Relaxed structures from a DFT study of atomic Cl adsorbed on Si-terminated NiSi2(111)

They can include metastable forms and reference structures, such as a clean host or a free molecule. Learned potentials proposed many of the starting structures, and made any amorphous part.

A slab (ClNi36Si72), relaxed in rev-vdW-DF2 with the first 54 atoms held:
109
Lattice="11.5344 0 0 -5.7672 9.9891 0 0 0 25" pbc="T T F"
Si 0 2.22 6
Si 3.845 2.22 6
Si 7.69 2.22 6
Si -1.922 5.55 6
Si 1.922 5.55 6
Si 5.767 5.55 6
Si -3.845 8.879 6
Si 0 8.879 6
Si 3.845 8.879 6
Ni 1.922 1.11 6.785
Ni 5.767 1.11 6.785
Ni 9.612 1.11 6.785
Ni 0 4.44 6.785
Ni 3.845 4.44 6.785
Ni 7.69 4.44 6.785
Ni -1.922 7.769 6.785
Ni 1.922 7.769 6.785
Ni 5.767 7.769 6.785
Si 0 0 7.57
Si 3.845 0 7.57
Si 7.69 0 7.57
Si -1.922 3.33 7.57
Si 1.922 3.33 7.57
Si 5.767 3.33 7.57
Si -3.845 6.659 7.57
Si 0 6.659 7.57
Si 3.845 6.659 7.57
Si 1.922 1.11 9.139
Si 5.767 1.11 9.139
Si 9.612 1.11 9.139
Si 0 4.44 9.139
Si 3.845 4.44 9.139
Si 7.69 4.44 9.139
Si -1.922 7.769 9.139
Si 1.922 7.769 9.139
Si 5.767 7.769 9.139
Ni 0 0 9.924
Ni 3.845 0 9.924
Ni 7.69 0 9.924
Ni -1.922 3.33 9.924
Ni 1.922 3.33 9.924
Ni 5.767 3.33 9.924
Ni -3.845 6.659 9.924
Ni 0 6.659 9.924
Ni 3.845 6.659 9.924
Si 0 2.22 10.709
Si 3.845 2.22 10.709
Si 7.69 2.22 10.709
Si -1.922 5.55 10.709
Si 1.922 5.55 10.709
Si 5.767 5.55 10.709
Si -3.845 8.879 10.709
Si 0 8.879 10.709
Si 3.845 8.879 10.709
Si -1.886 3.308 12.276
Si 1.958 3.309 12.273
Si 5.804 3.309 12.273
Si -3.808 6.637 12.273
Si 0.036 6.637 12.273
Si 3.881 6.638 12.277
Si -5.732 9.968 12.273
Si -1.886 9.968 12.266
Si 1.96 9.969 12.273
Ni 0.042 2.195 13.062
Ni 3.885 2.192 13.059
Ni 7.727 2.196 13.063
Ni -1.883 5.529 13.063
Ni 1.96 5.526 13.063
Ni 5.808 5.526 13.062
Ni -3.801 8.858 13.059
Ni 0.037 8.858 13.058
Ni 3.884 8.858 13.063
Si 3.887 4.415 13.841
Si 1.965 7.745 13.841
Si 5.809 7.744 13.841
Si 1.966 1.085 13.854
Si 5.808 1.084 13.854
Si 9.654 1.087 13.854
Si 0.041 4.414 13.854
Si 7.733 4.414 13.853
Si -1.88 7.746 13.854
Si 0.069 2.18 15.447
Si 3.908 2.186 15.436
Si 7.747 2.179 15.446
Si -1.859 5.52 15.446
Si -3.785 8.841 15.436
Si 0.064 8.842 15.436
Si 1.977 5.508 15.46
Si 5.84 5.507 15.457
Si 3.908 8.853 15.46
Ni 3.91 4.401 16.129
Ni 1.984 7.734 16.129
Ni 5.833 7.732 16.129
Ni 1.989 1.071 16.163
Ni 5.828 1.071 16.163
Ni 9.676 1.081 16.162
Ni 0.057 4.398 16.162
Ni 7.761 4.398 16.16
Ni -1.859 7.735 16.163
Si -1.86 3.293 16.869
Si 1.996 3.3 16.895
Si 5.821 3.3 16.894
Si -3.792 6.628 16.894
Si 0.073 6.628 16.895
Si 3.91 6.622 16.922
Si -5.705 9.94 16.895
Si 1.986 9.941 16.895
Si -1.86 9.953 16.862
Cl 3.905 6.625 19.02
